Relaxed structures from a DFT study of Ni substituting for Ru at the Σ5 (310)[001] symmetric tilt grain boundary in CsCl-type RuAl

They can include metastable forms and reference structures, such as a clean host or a free molecule. Learned potentials proposed many of the starting structures, and made any amorphous part.

A periodic cell (Al78NiRu77), relaxed in r2SCAN with the first 24 atoms held:
156
Lattice="8.9491 0 0 0 9.4332 0 0 0 25.0331" pbc="T T T"
Ru 1.492 8.683 0.612
Ru 4.475 8.683 0.612
Ru 7.458 8.683 0.612
Al 0 4.099 0.861
Al 2.983 4.099 0.861
Al 5.966 4.099 0.861
Ru 1.492 5.923 1.692
Ru 4.475 5.923 1.692
Ru 7.458 5.923 1.692
Al 0 0.98 1.961
Al 2.983 0.98 1.961
Al 5.966 0.98 1.961
Al 0 8.631 23.527
Al 2.983 8.631 23.527
Al 5.966 8.631 23.527
Ru 1.492 3.82 23.87
Ru 4.475 3.82 23.87
Ru 7.458 3.82 23.87
Al 0 1.786 24.472
Al 2.983 1.786 24.472
Al 5.966 1.786 24.472
Ru 0 6.539 24.729
Ru 2.983 6.539 24.729
Ru 5.966 6.539 24.729
Ru 1.492 2.959 2.542
Ru 4.475 2.959 2.542
Ru 7.457 2.959 2.541
Al 5.966 7.75 2.634
Al 0.001 7.75 2.636
Al 2.982 7.75 2.635
Al 0.002 4.81 3.62
Al 2.982 4.81 3.62
Al 5.966 4.813 3.614
Ru 1.492 0.104 3.687
Ru 4.475 0.101 3.684
Ru 7.458 0.101 3.684
Al 2.986 2.03 4.536
Al 5.967 2.024 4.539
Al 8.948 2.03 4.536
Ru 1.492 6.715 4.49
Ru 4.474 6.715 4.489
Ru 7.458 6.715 4.489
Ru 1.492 3.865 5.484
Ru 4.48 3.873 5.475
Ru 7.453 3.873 5.475
Al 2.986 8.548 5.549
Al 8.947 8.548 5.549
Al 5.966 8.556 5.546
Ru 1.492 1.041 6.444
Ru 4.47 1.044 6.435
Ru 7.464 1.043 6.434
Al 0.002 5.784 6.374
Al 2.984 5.784 6.374
Al 5.967 5.78 6.373
Al 3.005 2.903 7.357
Al 5.967 2.898 7.384
Al 8.929 2.903 7.357
Ru 1.493 7.614 7.41
Ru 4.484 7.614 7.403
Ru 7.45 7.613 7.403
Al 3.002 0.088 8.279
Al 5.968 0.115 8.295
Al 8.934 0.088 8.279
Ru 1.493 4.781 8.254
Ru 4.471 4.819 8.251
Ru 7.464 4.82 8.251
Ni 1.494 1.958 9.249
Ru 4.432 1.989 9.348
Ru 7.504 1.989 9.348
Al 0.002 6.611 9.293
Al 2.984 6.611 9.293
Al 5.967 6.615 9.303
Al 0.01 3.94 10.026
Al 2.976 3.94 10.026
Al 5.968 3.943 10.017
Ru 1.494 8.524 10.161
Ru 4.47 8.502 10.178
Ru 7.466 8.502 10.178
Al 0.021 0.838 11.002
Al 2.967 0.838 11.002
Al 5.968 0.822 11.002
Ru 1.493 5.636 11.328
Ru 4.476 5.629 11.344
Ru 7.46 5.629 11.344
Al 0.005 7.677 11.95
Al 2.981 7.676 11.949
Al 5.968 7.669 11.95
Ru 3.011 2.912 12.226
Ru 5.966 2.908 12.221
Ru 8.923 2.912 12.226
Ru 1.494 0.732 13.116
Ru 4.479 0.749 13.127
Ru 7.458 0.749 13.127
Al 5.968 5.345 13.376
Al 0.006 5.35 13.373
Al 2.981 5.35 13.373
Ru 1.493 3.517 14.219
Ru 4.475 3.513 14.224
Ru 7.459 3.514 14.223
Al 0 8.448 14.477
Al 2.986 8.448 14.477
Al 5.968 8.447 14.478
Al 0.004 1.679 15.144
Al 2.982 1.678 15.144
Al 5.968 1.679 15.149
Ru 1.494 6.473 15.07
Ru 4.476 6.471 15.066
Ru 7.46 6.471 15.066
Al 0.003 4.626 16.145
Al 2.983 4.626 16.145
Al 5.968 4.628 16.148
Ru 1.493 9.329 16.202
Ru 4.477 9.33 16.203
Ru 7.46 9.33 16.203
Ru 1.493 2.715 17.003
Ru 4.476 2.716 17.003
Ru 7.46 2.716 17.003
Al 0.001 7.402 17.058
Al 2.985 7.402 17.058
Al 5.968 7.401 17.058
Ru 1.493 5.56 18.012
Ru 4.476 5.56 18.012
Ru 7.46 5.56 18.012
Al 0.002 0.88 18.065
Al 2.984 0.88 18.066
Al 5.968 0.881 18.065
Al 0.001 3.637 18.888
Al 2.984 3.637 18.888
Al 5.967 3.637 18.887
Ru 1.492 8.391 18.948
Ru 4.476 8.391 18.948
Ru 7.458 8.391 18.947
Ru 1.492 1.808 19.927
Ru 4.475 1.809 19.927
Ru 7.458 1.809 19.927
Al 0.001 6.543 19.911
Al 2.984 6.543 19.911
Al 5.967 6.543 19.911
Ru 1.492 4.607 20.76
Ru 4.475 4.607 20.759
Ru 7.458 4.607 20.759
Al 0 9.318 20.818
Al 2.984 9.318 20.818
Al 5.966 9.318 20.818
Al 0.001 2.826 21.817
Al 2.983 2.826 21.817
Al 5.966 2.826 21.817
Ru 1.492 7.449 21.869
Ru 4.475 7.449 21.869
Ru 7.458 7.449 21.869
Al 0 5.487 22.531
Al 2.983 5.487 22.531
Al 5.966 5.487 22.531
Ru 1.492 0.953 22.7
Ru 4.475 0.953 22.7
Ru 7.458 0.953 22.7

A periodic cell (Al78NiRu77), relaxed in r2SCAN with the first 24 atoms held:
156
Lattice="8.9491 0 0 0 9.4332 0 0 0 25.0331" pbc="T T T"
Ru 1.492 8.683 0.612
Ru 4.475 8.683 0.612
Ru 7.458 8.683 0.612
Al 0 4.099 0.861
Al 2.983 4.099 0.861
Al 5.966 4.099 0.861
Ru 1.492 5.923 1.692
Ru 4.475 5.923 1.692
Ru 7.458 5.923 1.692
Al 0 0.98 1.961
Al 2.983 0.98 1.961
Al 5.966 0.98 1.961
Al 0 8.631 23.527
Al 2.983 8.631 23.527
Al 5.966 8.631 23.527
Ru 1.492 3.82 23.87
Ru 4.475 3.82 23.87
Ru 7.458 3.82 23.87
Al 0 1.786 24.472
Al 2.983 1.786 24.472
Al 5.966 1.786 24.472
Ru 0 6.539 24.729
Ru 2.983 6.539 24.729
Ru 5.966 6.539 24.729
Ru 1.492 2.959 2.542
Ru 4.475 2.961 2.543
Ru 7.458 2.96 2.543
Al 0.001 7.75 2.636
Al 2.983 7.75 2.636
Al 5.966 7.749 2.636
Al 0.002 4.811 3.623
Al 2.982 4.811 3.623
Al 5.966 4.812 3.623
Ru 1.492 0.103 3.687
Ru 4.475 0.103 3.687
Ru 7.458 0.103 3.687
Al 0.003 2.033 4.537
Al 2.982 2.033 4.538
Al 5.967 2.036 4.533
Ru 1.492 6.718 4.494
Ru 4.473 6.716 4.49
Ru 7.46 6.716 4.49
Ru 1.492 3.874 5.488
Ru 4.476 3.875 5.49
Ru 7.457 3.874 5.49
Al 2.984 8.555 5.55
Al 5.966 8.549 5.551
Al 0 8.556 5.55
Ru 1.493 1.044 6.439
Ru 4.48 1.046 6.422
Ru 7.455 1.046 6.423
Al 0.004 5.793 6.379
Al 2.981 5.793 6.379
Al 5.967 5.798 6.373
Al 2.989 2.891 7.389
Al 5.967 2.885 7.398
Al 8.946 2.891 7.389
Ru 1.492 7.635 7.432
Ru 4.471 7.627 7.415
Ru 7.463 7.627 7.415
Ru 4.479 4.819 8.241
Ru 7.456 4.819 8.241
Al 2.993 0.117 8.279
Al 5.968 0.117 8.293
Al 8.943 0.117 8.279
Ru 1.493 4.818 8.254
Al 0.002 6.604 9.278
Al 2.984 6.604 9.278
Al 5.968 6.61 9.29
Ru 1.494 1.956 9.358
Ru 4.466 1.972 9.361
Ru 7.47 1.972 9.36
Al 2.989 3.944 10.015
Al 5.968 3.943 10.014
Al 8.947 3.944 10.015
Ni 1.493 8.463 10.133
Ru 4.44 8.486 10.184
Ru 7.496 8.486 10.184
Al 0.037 0.787 11.014
Al 2.95 0.787 11.014
Al 5.969 0.8 11.007
Ru 4.472 5.633 11.33
Ru 7.463 5.633 11.33
Ru 1.493 5.677 11.306
Al 5.968 7.654 11.949
Al 0.023 7.659 11.951
Al 2.963 7.659 11.95
Ru 0.007 2.892 12.211
Ru 2.977 2.893 12.211
Ru 5.966 2.895 12.208
Ru 4.465 0.736 13.116
Ru 7.473 0.736 13.116
Ru 1.494 0.786 13.155
Al 0.009 5.333 13.358
Al 2.978 5.333 13.358
Al 5.968 5.333 13.362
Ru 1.493 3.51 14.221
Ru 4.474 3.507 14.209
Ru 7.46 3.506 14.208
Al 0.005 8.449 14.474
Al 2.983 8.449 14.474
Al 5.968 8.445 14.471
Ru 4.474 6.469 15.049
Ru 7.462 6.469 15.049
Al 5.968 1.677 15.14
Ru 1.494 6.471 15.053
Al 2.99 1.681 15.159
Al 8.946 1.681 15.159
Al -0.001 4.623 16.136
Al 2.987 4.623 16.136
Al 5.968 4.625 16.131
Ru 1.494 9.325 16.203
Ru 4.478 9.325 16.198
Ru 7.458 9.325 16.198
Ru 1.493 2.713 17.004
Ru 4.479 2.715 17.002
Ru 7.456 2.715 17.002
Al 0.001 7.396 17.05
Al 5.968 7.395 17.048
Al 2.986 7.396 17.05
Ru 1.493 5.557 18.005
Ru 4.477 5.557 18.003
Ru 7.458 5.557 18.003
Al 2.987 0.879 18.064
Al 5.968 0.879 18.062
Al 8.948 0.879 18.063
Al -0.001 3.637 18.885
Al 2.985 3.637 18.885
Al 5.967 3.637 18.887
Ru 1.492 8.387 18.943
Ru 4.476 8.389 18.943
Ru 7.458 8.389 18.943
Ru 1.492 1.808 19.925
Ru 4.475 1.807 19.926
Ru 7.458 1.807 19.926
Al 0 6.541 19.906
Al 2.984 6.541 19.906
Al 5.967 6.542 19.906
Ru 1.492 4.607 20.757
Ru 4.475 4.607 20.758
Ru 7.458 4.608 20.758
Al 0.001 9.316 20.815
Al 2.983 9.316 20.815
Al 5.966 9.316 20.815
Al 0 2.826 21.816
Al 2.983 2.826 21.816
Al 5.967 2.826 21.816
Ru 1.492 7.448 21.867
Ru 4.475 7.448 21.867
Ru 7.458 7.448 21.867
Al 0 5.487 22.53
Al 2.983 5.487 22.53
Al 5.966 5.487 22.53
Ru 1.492 0.953 22.698
Ru 4.475 0.953 22.698
Ru 7.458 0.953 22.698

A periodic cell (Al78NiRu77), relaxed in r2SCAN with the first 24 atoms held:
156
Lattice="8.9491 0 0 0 9.4332 0 0 0 25.0331" pbc="T T T"
Ru 1.492 8.683 0.612
Ru 4.475 8.683 0.612
Ru 7.458 8.683 0.612
Al 0 4.099 0.861
Al 2.983 4.099 0.861
Al 5.966 4.099 0.861
Ru 1.492 5.923 1.692
Ru 4.475 5.923 1.692
Ru 7.458 5.923 1.692
Al 0 0.98 1.961
Al 2.983 0.98 1.961
Al 5.966 0.98 1.961
Al 0 8.631 23.527
Al 2.983 8.631 23.527
Al 5.966 8.631 23.527
Ru 1.492 3.82 23.87
Ru 4.475 3.82 23.87
Ru 7.458 3.82 23.87
Al 0 1.786 24.472
Al 2.983 1.786 24.472
Al 5.966 1.786 24.472
Ru 0 6.539 24.729
Ru 2.983 6.539 24.729
Ru 5.966 6.539 24.729
Ru 1.492 2.96 2.54
Ru 4.475 2.96 2.542
Ru 7.458 2.96 2.542
Al 0 7.752 2.63
Al 2.983 7.752 2.63
Al 5.966 7.752 2.629
Al 0 4.811 3.62
Al 2.984 4.811 3.62
Al 5.966 4.811 3.62
Ru 1.492 0.104 3.685
Ru 4.475 0.104 3.684
Ru 7.458 0.104 3.684
Al -0.001 2.036 4.534
Al 2.985 2.036 4.534
Al 5.967 2.035 4.535
Ru 1.491 6.72 4.484
Ru 4.476 6.72 4.483
Ru 7.457 6.72 4.483
Ru 1.492 3.876 5.482
Ru 4.476 3.878 5.487
Ru 7.458 3.877 5.487
Al 2.985 8.556 5.545
Al 5.967 8.557 5.545
Al 8.948 8.556 5.545
Ru 1.493 1.048 6.422
Ru 4.476 1.048 6.425
Ru 7.459 1.048 6.425
Al 2.988 5.801 6.364
Al 5.967 5.8 6.368
Al 8.946 5.801 6.364
Al -0.001 2.895 7.386
Al 2.987 2.895 7.386
Al 5.968 2.897 7.388
Ru 1.493 7.63 7.402
Ru 4.478 7.63 7.407
Ru 7.457 7.631 7.407
Ru 1.494 4.829 8.22
Ru 4.479 4.832 8.24
Ru 7.458 4.832 8.24
Al 0.003 0.126 8.293
Al 2.985 0.126 8.293
Al 5.968 0.126 8.293
Ru 1.494 1.996 9.346
Ru 4.48 1.993 9.347
Ru 7.458 1.993 9.347
Al 0.002 6.614 9.289
Al 2.985 6.614 9.289
Al 5.968 6.61 9.303
Al 0.004 3.951 10.003
Al 2.984 3.952 10.003
Al 5.969 3.954 10.019
Ru 1.494 8.5 10.161
Ru 4.478 8.494 10.172
Ru 7.459 8.494 10.172
Al 0.003 0.822 11.011
Al 2.986 0.822 11.011
Al 5.969 0.818 11.013
Ru 1.494 5.627 11.306
Ru 4.465 5.61 11.366
Ru 7.471 5.61 11.366
Al 0.008 7.668 11.928
Al 2.98 7.667 11.928
Al 5.969 7.651 11.934
Ru 0.023 2.917 12.212
Ru 2.961 2.918 12.212
Ru 5.967 2.913 12.222
Ru 1.494 0.706 13.137
Ru 4.48 0.77 13.132
Ru 7.458 0.77 13.132
Al 0.085 5.407 13.401
Al 2.902 5.406 13.401
Al 5.968 5.362 13.393
Ru 1.493 3.537 14.236
Ru 4.451 3.544 14.202
Ru 7.484 3.545 14.202
Al 0.025 8.413 14.467
Al 2.961 8.413 14.467
Al 5.968 8.438 14.466
Al 0 1.672 15.143
Al 2.986 1.672 15.143
Al 5.968 1.697 15.135
Ru 4.429 6.471 15.076
Ru 7.508 6.471 15.077
Ni 1.494 6.441 15.268
Al 5.968 4.612 16.144
Al 2.989 4.598 16.174
Al 8.947 4.598 16.174
Ru 1.493 9.289 16.199
Ru 4.471 9.316 16.184
Ru 7.465 9.316 16.184
Ru 1.494 2.697 17.002
Ru 4.481 2.702 17.002
Ru 7.455 2.702 17.002
Al 3.007 7.407 17.107
Al 5.967 7.406 17.067
Al 8.928 7.407 17.107
Ru 1.493 5.55 18.026
Ru 4.476 5.553 18.009
Ru 7.459 5.552 18.01
Al 2.99 0.865 18.061
Al 5.967 0.863 18.053
Al 8.945 0.865 18.061
Al 2.987 3.624 18.89
Al 5.967 3.63 18.888
Al 8.947 3.623 18.889
Ru 1.492 8.385 18.956
Ru 4.482 8.39 18.964
Ru 7.451 8.389 18.963
Ru 1.492 1.801 19.926
Ru 4.477 1.802 19.923
Ru 7.456 1.802 19.923
Al 2.99 6.539 19.918
Al 5.967 6.533 19.913
Al 8.944 6.54 19.918
Ru 1.492 4.601 20.767
Ru 4.475 4.602 20.763
Ru 7.458 4.602 20.762
Al 0 9.316 20.822
Al 2.983 9.317 20.822
Al 5.967 9.319 20.828
Al -0.001 2.821 21.814
Al 2.985 2.822 21.814
Al 5.967 2.822 21.815
Ru 1.492 7.446 21.874
Ru 4.475 7.446 21.874
Ru 7.458 7.445 21.874
Al 0.001 5.483 22.533
Al 2.983 5.483 22.533
Al 5.967 5.483 22.532
Ru 1.492 0.953 22.7
Ru 4.474 0.952 22.702
Ru 7.458 0.952 22.702

A periodic cell (Al78NiRu77), relaxed in r2SCAN with the first 24 atoms held:
156
Lattice="8.9491 0 0 0 9.4332 0 0 0 25.0331" pbc="T T T"
Ru 1.492 8.683 0.612
Ru 4.475 8.683 0.612
Ru 7.458 8.683 0.612
Al 0 4.099 0.861
Al 2.983 4.099 0.861
Al 5.966 4.099 0.861
Ru 1.492 5.923 1.692
Ru 4.475 5.923 1.692
Ru 7.458 5.923 1.692
Al 0 0.98 1.961
Al 2.983 0.98 1.961
Al 5.966 0.98 1.961
Al 0 8.631 23.527
Al 2.983 8.631 23.527
Al 5.966 8.631 23.527
Ru 1.492 3.82 23.87
Ru 4.475 3.82 23.87
Ru 7.458 3.82 23.87
Al 0 1.786 24.472
Al 2.983 1.786 24.472
Al 5.966 1.786 24.472
Ru 0 6.539 24.729
Ru 2.983 6.539 24.729
Ru 5.966 6.539 24.729
Ru 1.492 2.963 2.55
Ru 4.475 2.964 2.549
Ru 7.458 2.963 2.55
Al 0 7.753 2.635
Al 2.983 7.753 2.636
Al 5.966 7.753 2.636
Al 0 4.817 3.626
Al 2.983 4.818 3.626
Al 5.967 4.817 3.626
Ru 1.492 0.11 3.691
Ru 4.474 0.11 3.69
Ru 7.458 0.11 3.691
Al 0.001 2.04 4.544
Al 2.984 2.042 4.543
Al 5.966 2.042 4.543
Ru 1.491 6.727 4.493
Ru 4.475 6.726 4.494
Ru 7.458 6.727 4.493
Ru 1.492 3.886 5.498
Ru 4.475 3.889 5.497
Ru 7.459 3.886 5.497
Al 0.001 8.57 5.555
Al 2.983 8.568 5.555
Al 5.967 8.568 5.554
Ru 1.495 1.062 6.439
Ru 4.476 1.06 6.44
Ru 7.457 1.062 6.439
Al 0.001 5.809 6.381
Al 2.978 5.809 6.381
Al 5.973 5.808 6.381
Al 0.002 2.913 7.403
Al 2.989 2.915 7.402
Al 5.963 2.915 7.402
Ru 1.492 7.644 7.416
Ru 4.476 7.642 7.416
Ru 7.46 7.644 7.416
Ru 4.476 4.855 8.249
Al 0.002 0.138 8.311
Al 2.989 0.137 8.311
Al 5.964 0.137 8.311
Ru 1.484 4.845 8.263
Ru 7.47 4.845 8.261
Ru 1.497 2.012 9.349
Ru 7.456 2.012 9.346
Al 0.002 6.636 9.316
Al 2.977 6.64 9.307
Al 5.976 6.639 9.306
Ru 4.477 2.025 9.399
Al 2.983 3.983 10.021
Al 5.971 3.982 10.019
Al 0.002 3.944 10.083
Ru 1.486 8.521 10.19
Ru 4.477 8.498 10.188
Ru 7.468 8.521 10.188
Al 2.985 0.82 11.018
Al 5.971 0.821 11.017
Al 0.001 0.892 11.028
Ru 1.495 5.668 11.341
Ru 7.458 5.667 11.34
Ru 4.478 5.624 11.359
Al 0 7.713 11.985
Al 2.974 7.687 11.969
Al 5.982 7.69 11.97
Ni 0.009 2.899 12.231
Ru 3.116 2.914 12.208
Ru 5.835 2.916 12.205
Ru 1.506 0.62 13.103
Ru 7.449 0.602 13.101
Ru 4.478 0.733 13.136
Al 0.002 5.284 13.338
Al 2.98 5.312 13.368
Al 5.975 5.314 13.368
Ru 1.498 3.478 14.176
Ru 7.456 3.477 14.171
Ru 4.478 3.488 14.28
Al 0.003 8.422 14.496
Al 2.98 8.429 14.484
Al 5.973 8.427 14.485
Ru 1.488 6.448 15.04
Ru 4.477 6.45 15.042
Ru 7.467 6.447 15.042
Al 2.966 1.648 15.128
Al 5.99 1.647 15.125
Al 0.001 1.655 15.098
Al 0.002 4.592 16.108
Al 2.96 4.605 16.125
Al 5.994 4.605 16.124
Ru 1.492 9.311 16.212
Ru 4.477 9.316 16.203
Ru 7.463 9.31 16.212
Ru 1.494 2.692 16.99
Ru 4.477 2.695 16.992
Ru 7.46 2.691 16.99
Al 0.002 7.374 17.049
Al 2.984 7.377 17.047
Al 5.969 7.376 17.048
Ru 1.49 5.538 17.995
Ru 4.476 5.537 17.991
Ru 7.463 5.538 17.995
Al 0.002 0.87 18.065
Al 2.985 0.866 18.066
Al 5.968 0.866 18.066
Al 0.001 3.619 18.877
Al 2.983 3.623 18.878
Al 5.968 3.623 18.877
Ru 1.492 8.375 18.943
Ru 4.475 8.374 18.94
Ru 7.459 8.375 18.943
Ru 1.493 1.798 19.923
Ru 4.475 1.799 19.925
Ru 7.457 1.797 19.923
Al 0.001 6.53 19.904
Al 2.985 6.528 19.899
Al 5.965 6.528 19.899
Ru 1.492 4.599 20.752
Ru 4.475 4.598 20.753
Ru 7.458 4.599 20.752
Al 0.001 9.309 20.815
Al 2.983 9.308 20.813
Al 5.967 9.308 20.813
Al 0.001 2.82 21.812
Al 2.983 2.822 21.815
Al 5.967 2.822 21.815
Ru 1.492 7.443 21.866
Ru 4.475 7.443 21.865
Ru 7.457 7.443 21.866
Al 0 5.483 22.527
Al 2.983 5.483 22.527
Al 5.967 5.483 22.527
Ru 1.492 0.951 22.697
Ru 4.475 0.95 22.698
Ru 7.458 0.951 22.697

A periodic cell (Al78NiRu77), relaxed in r2SCAN with the first 24 atoms held:
156
Lattice="8.9491 0 0 0 9.4332 0 0 0 25.0331" pbc="T T T"
Ru 1.492 8.683 0.612
Ru 4.475 8.683 0.612
Ru 7.458 8.683 0.612
Al 0 4.099 0.861
Al 2.983 4.099 0.861
Al 5.966 4.099 0.861
Ru 1.492 5.923 1.692
Ru 4.475 5.923 1.692
Ru 7.458 5.923 1.692
Al 0 0.98 1.961
Al 2.983 0.98 1.961
Al 5.966 0.98 1.961
Al 0 8.631 23.527
Al 2.983 8.631 23.527
Al 5.966 8.631 23.527
Ru 1.492 3.82 23.87
Ru 4.475 3.82 23.87
Ru 7.458 3.82 23.87
Al 0 1.786 24.472
Al 2.983 1.786 24.472
Al 5.966 1.786 24.472
Ru 0 6.539 24.729
Ru 2.983 6.539 24.729
Ru 5.966 6.539 24.729
Ru 1.492 2.961 2.548
Ru 4.475 2.961 2.547
Ru 7.458 2.961 2.548
Al 0 7.751 2.636
Al 2.983 7.751 2.635
Al 5.966 7.751 2.635
Al 0.001 4.813 3.626
Al 2.983 4.814 3.625
Al 5.966 4.813 3.625
Ru 1.492 0.106 3.691
Ru 4.475 0.105 3.69
Ru 7.458 0.106 3.69
Al 0 2.035 4.543
Al 2.985 2.035 4.543
Al 5.967 2.035 4.543
Ru 1.492 6.722 4.493
Ru 4.474 6.721 4.492
Ru 7.458 6.721 4.492
Ru 1.492 3.878 5.494
Ru 4.475 3.88 5.495
Ru 7.458 3.88 5.495
Al -0.001 8.559 5.555
Al 2.984 8.559 5.555
Al 5.967 8.56 5.553
Ru 4.476 1.05 6.438
Ru 7.459 1.05 6.438
Ru 1.492 1.05 6.438
Al 0.002 5.8 6.378
Al 2.984 5.801 6.378
Al 5.967 5.799 6.377
Al -0.001 2.899 7.398
Al 2.987 2.898 7.399
Al 5.967 2.901 7.396
Ru 1.492 7.634 7.417
Ru 4.477 7.631 7.417
Ru 7.457 7.63 7.417
Ru 1.493 4.828 8.249
Al 0.001 0.124 8.311
Al 2.985 0.125 8.311
Al 5.968 0.121 8.308
Ru 4.477 4.835 8.254
Ru 7.459 4.835 8.254
Al 0.005 6.623 9.302
Al 2.982 6.623 9.301
Al 5.967 6.617 9.314
Ru 1.493 1.998 9.367
Ru 4.482 1.994 9.358
Ru 7.455 1.994 9.356
Al 2.991 3.95 10.026
Al 5.968 3.959 10.029
Al 8.945 3.951 10.026
Ru 1.494 8.502 10.196
Ru 4.475 8.492 10.194
Ru 7.462 8.491 10.194
Al 2.996 0.828 11.025
Al 5.969 0.81 11.024
Al 8.94 0.828 11.024
Ru 1.494 5.623 11.322
Ru 4.466 5.627 11.368
Ru 7.469 5.627 11.368
Al 5.968 7.649 11.962
Al 0.007 7.661 11.973
Al 2.98 7.661 11.973
Ru 0.138 2.923 12.242
Ru 2.851 2.923 12.242
Ru 5.962 2.899 12.217
Ru 1.494 0.7 13.14
Ru 4.471 0.743 13.138
Ru 7.467 0.743 13.137
Al 0.072 5.286 13.372
Al 2.915 5.286 13.372
Al 5.967 5.31 13.369
Ru 4.442 3.496 14.199
Ru 7.491 3.498 14.196
Ni 1.493 3.471 14.341
Al 2.988 8.435 14.486
Al 5.969 8.445 14.473
Al 8.947 8.435 14.486
Ru 4.464 6.448 15.022
Ru 7.472 6.449 15.022
Al 0.005 1.663 15.146
Al 2.98 1.662 15.148
Al 5.969 1.676 15.135
Ru 1.493 6.448 15.072
Al 2.987 4.614 16.149
Al 5.968 4.617 16.123
Al 8.948 4.614 16.148
Ru 1.493 9.318 16.203
Ru 4.48 9.317 16.202
Ru 7.457 9.317 16.202
Ru 1.494 2.709 16.993
Ru 4.481 2.709 16.99
Ru 7.456 2.708 16.989
Al 5.968 7.383 17.036
Al 2.992 7.39 17.057
Al 8.943 7.39 17.057
Ru 1.493 5.551 17.999
Ru 4.481 5.552 18
Ru 7.454 5.552 17.999
Al 0 0.876 18.059
Al 2.986 0.875 18.059
Al 5.968 0.874 18.062
Al 2.987 3.632 18.88
Al 5.967 3.63 18.881
Al 8.947 3.631 18.879
Ru 1.492 8.385 18.945
Ru 4.478 8.384 18.942
Ru 7.456 8.384 18.942
Ru 1.492 1.804 19.923
Ru 4.475 1.804 19.921
Ru 7.459 1.804 19.922
Al 0 6.538 19.904
Al 2.985 6.538 19.904
Al 5.967 6.539 19.906
Ru 1.492 4.605 20.754
Ru 4.475 4.605 20.754
Ru 7.458 4.605 20.754
Al 0.001 9.314 20.813
Al 2.983 9.314 20.813
Al 5.966 9.315 20.815
Al 0 2.824 21.813
Al 2.984 2.824 21.813
Al 5.967 2.824 21.813
Ru 1.492 7.447 21.865
Ru 4.474 7.447 21.867
Ru 7.458 7.447 21.867
Al 0.001 5.485 22.528
Al 2.982 5.485 22.528
Al 5.967 5.485 22.529
Ru 1.492 0.953 22.695
Ru 4.475 0.952 22.697
Ru 7.458 0.952 22.697
